Relaxed surfaces of TiCrGe (P-62m)

Miller indices refer to the conventional cell with roughly a = 6.6 Å, c = 3.4 Å. A slab's termination, or an adsorbate's site, needn't be the most stable one. Unless it was free, the lattice is the bulk crystal's, which may come from another functional.

A (11-21) slab (15 Cr, 15 Ge and 15 Ti atoms, net moment 21.5 μB), relaxed in PBEsol with the first 15 atoms held:
45
Lattice="7.4169 0 0 -1.4919 7.2653 0 0 0 25.2469" pbc="T T F"
Cr 2.246 2.754 10.825
Ge 0.739 0.906 10.866
Ge 5.925 4.234 12.038
Ge 2.955 6.656 12.038
Ti 4.611 1.987 12.264
Ti 1.019 4.917 12.264
Cr 2.246 0.402 12.644
Cr -0.058 2.281 12.644
Ti 5.467 6.703 12.755
Ge 2.217 2.718 13.209
Cr 3.723 4.566 13.169
Ge 5.925 1.202 14.381
Ge -0.014 6.046 14.381
Ti 6.089 3.799 14.608
Ti 2.497 6.729 14.608
Ge 2.97 0.594 7.302
Ge -0.015 3.029 7.302
Ti 5.457 1.336 7.773
Ti 0.211 5.614 7.773
Cr 5.243 4.03 8.038
Cr 2.893 5.947 8.038
Ti 2.472 3.031 8.227
Ge 5.243 6.429 8.152
Cr 0.825 1.012 8.464
Ge 4.44 2.435 9.771
Ge 1.492 4.839 9.771
Ti 3.123 0.182 9.961
Ti -0.45 3.095 9.961
Cr 5.904 0.433 10.189
Cr -0.764 5.871 10.189
Ti 4.045 4.96 10.361
Ti 1.023 1.255 15.106
Cr 3.7 2.184 15.068
Cr 1.396 4.064 15.068
Ge 3.718 4.559 15.465
Cr 5.226 6.408 15.618
Ge 2.992 0.549 16.935
Ti 5.504 1.173 16.867
Ge -0.064 3.041 16.935
Ti 0.042 5.627 16.867
Ti 2.514 3.083 17.16
Cr 5.108 3.972 17.278
Cr 2.864 5.802 17.278
Cr 0.656 0.805 17.708
Ge 5.091 6.243 18.179

A (20-21) slab (30 Cr, 30 Ge and 30 Ti atoms, net moment 29.6 μB), relaxed in PBEsol:
90
Lattice="6.6371 0 0 0 17.5361 0 0 0 25.5513" pbc="T T F"
Cr 5.239 17.296 7.681
Ge 0.118 1.588 7.911
Ge 0.003 12.48 8.007
Ge 3.418 3.763 8.064
Ge 3.124 10.018 8.202
Ti 5.183 14.634 8.226
Ti 1.983 5.945 8.297
Ti 2.676 1.285 8.546
Cr 4.199 12.221 8.498
Ge 3.122 16.193 8.514
Cr 0.604 16.746 8.487
Cr 1.026 3.652 8.575
Cr 4.146 7.859 8.62
Ti 5.833 10.052 8.59
Ge 6.587 7.503 8.657
Ti 1.967 13.91 8.995
Ti 5.369 5.203 9.078
Cr 4.996 2.459 9.449
Cr 1.602 11.351 9.512
Ti 1.958 8.509 10.144
Ge 0.006 15.026 10.246
Ti 5.12 17.199 10.22
Ge 3.36 6.256 10.349
Cr 0.833 1.408 10.405
Cr 0.868 5.937 10.511
Cr 4.185 10.243 10.528
Cr 4.143 14.742 10.496
Ge 0.026 3.658 10.733
Ti 2.684 3.777 10.693
Ge 3.337 12.476 10.7
Ti 5.99 12.524 10.663
Ge 3.284 1.285 10.983
Ge 0.024 10.042 10.972
Ti 2.022 16.5 11.018
Ti 5.357 7.782 11.051
Cr 4.947 4.976 11.74
Cr 1.592 13.773 11.679
Ge 0.019 17.529 12.332
Ti 5.251 2.195 12.37
Ge 3.333 8.754 12.37
Ti 1.965 10.978 12.384
Cr 4.193 17.205 12.638
Cr 0.883 8.472 12.678
Ti 5.985 15.016 12.735
Ge 0.028 6.268 12.777
Ti 2.666 6.252 12.816
Ge 3.347 15 12.774
Cr 0.874 4.063 12.914
Cr 4.201 12.796 12.873
Ti 1.932 1.537 13.181
Ge 3.337 3.74 13.219
Ti 5.283 10.29 13.167
Ge 0.015 12.514 13.182
Cr 1.628 16.292 13.811
Cr 4.911 7.495 13.873
Ti 5.341 4.768 14.533
Ti 2.038 13.486 14.5
Ge 6.602 2.447 14.569
Ge 3.343 11.226 14.579
Ge 3.345 0.074 14.818
Ti 2.672 8.744 14.888
Ge 0.018 8.793 14.851
Ti 6.002 17.491 14.859
Cr 0.866 11.025 15.023
Cr 4.187 15.331 15.04
Cr 4.151 2.324 15.146
Cr 0.824 6.527 15.055
Ge 0.041 15.012 15.202
Ti 1.802 4.069 15.331
Ge 3.324 6.242 15.306
Ti 5.277 12.759 15.407
Cr 4.92 9.917 16.039
Cr 1.677 1.273 16.102
Ti 2.05 16.065 16.473
Ti 5.286 7.358 16.556
Cr 0.828 13.41 16.931
Ge 3.269 13.765 16.895
Cr 4.344 0.08 16.976
Ti 5.995 2.447 17.005
Ge 6.441 5.075 17.038
Ti 2.515 11.217 16.961
Cr 3.923 4.523 17.065
Cr 0.881 9.047 17.054
Ti 1.865 6.634 17.325
Ge 6.443 11.25 17.349
Ti 5.301 15.323 17.254
Ge 3.321 8.788 17.545
Ge 0.099 17.505 17.487
Ge 3.437 2.144 17.64
Cr 1.92 3.972 17.87

A (0001) slab (12 Cr, 12 Ge and 12 Ti atoms, net moment 14.3 μB), relaxed in PBEsol with the first 18 atoms held:
36
Lattice="6.6371 0 0 -3.3185 5.7479 0 0 0 26.2871" pbc="T T F"
Ge 0 0 10.661
Ti 2.676 0 10.661
Ti -1.338 2.317 10.661
Ti 1.981 3.431 10.661
Cr 4.921 0 12.316
Cr 0.858 1.486 12.316
Ge 3.319 1.916 12.316
Ge 0 3.832 12.316
Cr -2.46 4.262 12.316
Ge 0 0 13.971
Ti 2.676 0 13.971
Ti -1.338 2.317 13.971
Ti 1.981 3.431 13.971
Cr 4.921 0 15.627
Cr 0.858 1.486 15.627
Ge 3.319 1.916 15.627
Ge 0 3.832 15.627
Cr -2.46 4.262 15.627
Ge 0 0 7.022
Ti 2.481 0 7.586
Ti -1.241 2.149 7.586
Ti 2.078 3.599 7.586
Cr 4.962 0 8.915
Cr 0.838 1.451 8.915
Cr -2.481 4.297 8.915
Ge 3.319 1.916 9.023
Ge 0 3.832 9.023
Ge 0 0 17.328
Ti 2.692 0 17.295
Ti -1.346 2.331 17.295
Ti 1.973 3.417 17.295
Cr 4.838 0 18.907
Cr 0.899 1.558 18.907
Cr -2.419 4.19 18.907
Ge 3.319 1.916 19.105
Ge 0 3.832 19.105

A (10-11) slab (12 Cr, 12 Ge and 12 Ti atoms, net moment 18.1 μB), relaxed in PBEsol with the first 14 atoms held:
36
Lattice="6.6371 0 0 3.3185 6.6331 0 0 0 25.8973" pbc="T T F"
Cr 0.858 0.364 10.961
Ge 6.637 6.625 11.175
Ti 2.676 2.479 11.653
Ge 6.637 2.479 11.653
Ge 3.319 4.965 12.131
Cr 7.495 4.593 12.346
Ti 5.299 0.47 12.81
Cr 4.921 3.305 13.088
Ti 5.299 6.139 13.365
Cr 7.495 2.017 13.829
Ge 3.319 1.644 14.044
Ti 2.676 4.131 14.522
Ge 6.637 4.131 14.522
Ge 3.319 6.617 15
Cr 4.896 0.057 7.56
Ti 5.297 2.694 7.91
Ge 6.688 4.86 8.137
Cr 4.235 5.238 8.153
Ge 6.902 0.86 8.554
Ti 2.793 0.744 8.866
Ge 3.199 3.264 9.182
Cr 7.458 2.964 9.516
Ti 8.637 5.481 9.929
Cr 4.982 1.616 10.108
Ti 5.286 4.452 10.498
Cr 7.483 6.235 15.335
Ti 5.261 2.169 15.66
Cr 4.94 4.933 16.004
Ti 1.982 1.142 16.211
Cr 7.39 3.722 16.736
Ge 3.161 3.364 17.035
Ti 9.19 5.862 17.252
Ge 6.562 5.894 17.638
Ge 6.756 1.63 17.937
Cr 4.307 1.378 17.968
Ti 5.377 3.75 18.203
